Relaxed structures: Sr2AlNbO6

In Sr2AlNbO6, one Al atom in 4 was replaced by Ga or Pb. All runs used one cell of 40 atoms, in which the atoms and the lattice relaxed.

Ga substituting for Al in Sr2AlNbO6 (Fm-3m), 1 in 4, relaxed in r2SCAN:
40
Lattice="-0.0009 7.8086 0 -7.8231 0.0009 0.0002 -0.0002 0 7.8083" pbc="T T T"
O -5.83 3.898 0.002
O -1.951 7.801 0.016
O -0.002 1.948 0.132
O -3.915 5.818 0.055
O -3.901 3.842 1.914
O -7.799 7.669 1.943
O -3.93 0.06 1.982
Sr -5.857 1.956 1.951
Sr -1.964 1.957 1.951
O -0.006 4.03 1.981
Sr -5.855 5.848 1.952
Sr -1.962 5.85 1.952
O -7.818 1.986 3.77
O -3.908 5.886 3.837
O -1.988 0 3.877
Al -7.821 3.903 3.898
O -5.896 3.905 3.89
Nb -3.909 3.902 3.898
O -1.922 3.9 3.906
Nb -7.821 7.807 3.898
O -5.83 7.805 3.919
Al -3.91 7.807 3.898
O -3.911 1.918 3.958
O 0 5.819 4.025
Sr -5.856 1.955 5.844
Sr -1.964 1.957 5.843
O -7.813 3.775 5.814
Sr -5.855 5.848 5.844
Sr -1.962 5.849 5.844
O -3.889 7.745 5.813
O -0.02 0.136 5.852
O -3.917 3.963 5.881
O -3.904 1.987 7.74
O -7.816 5.857 7.664
O -5.867 0.004 7.779
Nb -7.821 3.903 7.802
Al -3.909 3.902 7.802
O -1.989 3.907 7.793
Ga -7.821 7.807 7.802
Nb -3.91 7.807 7.802

Ga substituting for Al in Sr2AlNbO6 (Fm-3m), 1 in 4, relaxed in PBEsol:
40
Lattice="-0.0032 7.7772 -0.0002 -7.8137 0.0032 0.0005 -0.0005 -0.0002 7.7759" pbc="T T T"
O -5.826 3.878 0.01
O -1.953 7.763 0.043
O -3.918 5.796 0.112
O -0.008 1.942 0.214
Sr -5.85 1.95 1.942
Sr -1.968 1.95 1.945
O -3.89 3.771 1.906
Sr -5.843 5.823 1.945
Sr -1.963 5.828 1.943
O -7.766 7.558 1.938
O -3.95 0.118 1.973
O -0.014 4.09 1.971
O -7.807 1.979 3.679
O -1.984 0.002 3.835
O -3.904 5.863 3.764
Al -7.813 3.889 3.882
O -5.889 3.893 3.865
Nb -3.906 3.888 3.881
O -1.923 3.883 3.897
Nb -7.814 7.778 3.882
O -5.828 7.774 3.928
Al -3.908 7.776 3.881
O -3.908 1.912 3.999
O -0.005 5.797 4.084
O -0.046 0.218 5.825
Sr -5.849 1.948 5.819
Sr -1.969 1.953 5.818
O -7.797 3.686 5.792
Sr -5.844 5.825 5.818
Sr -1.962 5.826 5.821
O -3.862 7.658 5.789
O -3.922 4.005 5.857
O -7.803 5.834 7.549
O -5.859 0.013 7.719
O -3.894 1.979 7.651
Nb -7.813 3.889 7.77
Al -3.906 3.888 7.769
O -1.986 3.898 7.753
Ga -7.815 7.778 7.77
Nb -3.908 7.776 7.769

Ga substituting for Al in Sr2AlNbO6 (Fm-3m), 1 in 4, relaxed in r2SCAN+rVV10:
40
Lattice="-0.0012 7.7876 -0.0001 -7.8041 0.0012 0.0002 -0.0002 -0.0001 7.7871" pbc="T T T"
O -5.814 3.887 0.003
O -1.945 7.779 0.018
O -0.003 1.941 0.137
O -3.906 5.801 0.059
Sr -5.843 1.951 1.945
Sr -1.959 1.951 1.946
O -3.891 3.828 1.907
Sr -5.841 5.832 1.946
Sr -1.958 5.834 1.946
O -7.778 7.643 1.936
O -3.922 0.064 1.978
O -0.007 4.025 1.977
O -7.799 1.983 3.754
O -3.898 5.872 3.822
O -1.985 0 3.864
Al -7.802 3.893 3.887
O -5.884 3.895 3.878
Nb -3.9 3.892 3.887
O -1.916 3.889 3.896
Nb -7.803 7.786 3.887
O -5.815 7.784 3.91
Al -3.901 7.786 3.887
O -3.902 1.912 3.952
O -0.001 5.801 4.02
O -0.022 0.142 5.838
Sr -5.842 1.95 5.828
Sr -1.959 1.952 5.828
O -7.793 3.759 5.797
Sr -5.841 5.833 5.828
Sr -1.957 5.833 5.829
O -3.877 7.721 5.796
O -3.909 3.957 5.867
O -7.797 5.844 7.637
O -3.894 1.983 7.715
O -5.855 0.005 7.756
Nb -7.802 3.893 7.781
Al -3.9 3.892 7.781
O -1.986 3.897 7.771
Ga -7.803 7.786 7.781
Nb -3.901 7.786 7.78

Pb substituting for Al in Sr2AlNbO6 (Fm-3m), 1 in 4, spin-polarized, relaxed in r2SCAN:
40
Lattice="0.014 7.93 -0.0143 -7.9293 -0.014 -0.0146 0.0146 -0.0143 7.9304" pbc="T T T"
Nb -3.97 -0.004 -0.001
Pb -0.006 0.003 0.006
O -3.687 2.013 0.044
O -5.91 3.661 -0.005
Al -3.963 3.961 -0.008
Nb 0.001 3.968 -0.001
O -2.017 4.26 -0.012
O -7.544 5.801 0.312
O -2.109 7.593 0.365
Sr -1.988 1.986 1.988
Sr -5.831 2.058 2.003
O -0.044 3.688 2.016
O -3.936 3.988 1.958
O -4.248 7.916 2.003
O -7.593 0.358 2.109
Sr -2.003 5.828 2.061
Sr -5.853 5.908 2.082
O -2.016 0.042 3.687
O 0.004 5.907 3.669
O -3.991 1.955 3.937
O -5.954 3.974 3.922
Al -3.963 -0.011 3.964
Nb 0.002 -0.004 3.971
O -1.958 3.933 3.991
Nb -3.956 3.954 3.957
Al 0.009 3.961 3.964
O -3.921 5.952 3.977
O -7.916 2 4.245
O -5.897 7.865 4.226
Sr -2.059 2 5.831
O -0.319 7.55 5.804
O -3.665 -0.008 5.91
Sr -5.909 2.079 5.852
O -7.868 4.219 5.897
Sr -2.081 5.85 5.91
Sr -5.924 5.922 5.926
O -3.976 3.919 5.955
O -5.803 0.314 7.548
O -0.368 2.106 7.602
O -4.225 5.894 7.869

Pb substituting for Al in Sr2AlNbO6 (Fm-3m), 1 in 4, spin-polarized, relaxed in r2SCAN+rVV10:
40
Lattice="0.0164 7.9074 -0.0166 -7.907 -0.0164 -0.0167 0.0167 -0.0166 7.9076" pbc="T T T"
Nb -3.959 -0.005 -0.002
Pb -0.006 0.003 0.006
O -3.673 2.007 0.043
O -5.89 3.648 -0.008
Al -3.951 3.948 -0.011
Nb 0.003 3.956 -0.002
O -2.012 4.249 -0.013
O -7.52 5.785 0.314
O -2.098 7.566 0.364
O -3.922 3.975 1.948
Sr -1.98 1.978 1.98
Sr -5.812 2.051 1.995
O -0.043 3.672 2.01
O -4.234 7.891 1.995
O -7.567 0.359 2.098
Sr -1.995 5.81 2.054
Sr -5.832 5.889 2.074
O -2.01 0.04 3.673
O 0.007 5.888 3.653
O -3.979 1.945 3.923
Nb -3.943 3.94 3.943
O -5.938 3.961 3.908
Al -3.951 -0.014 3.951
Nb 0.003 -0.006 3.96
O -1.947 3.919 3.978
Al 0.011 3.948 3.951
O -3.907 5.935 3.963
O -7.892 1.992 4.233
O -5.875 7.839 4.213
Sr -2.053 1.991 5.812
Sr -5.89 2.07 5.832
O -0.318 7.521 5.788
O -3.651 -0.011 5.891
O -3.963 3.905 5.938
O -7.843 4.208 5.876
Sr -2.073 5.829 5.892
Sr -5.905 5.902 5.906
O -5.787 0.314 7.522
O -0.366 2.095 7.572
O -4.212 5.873 7.843
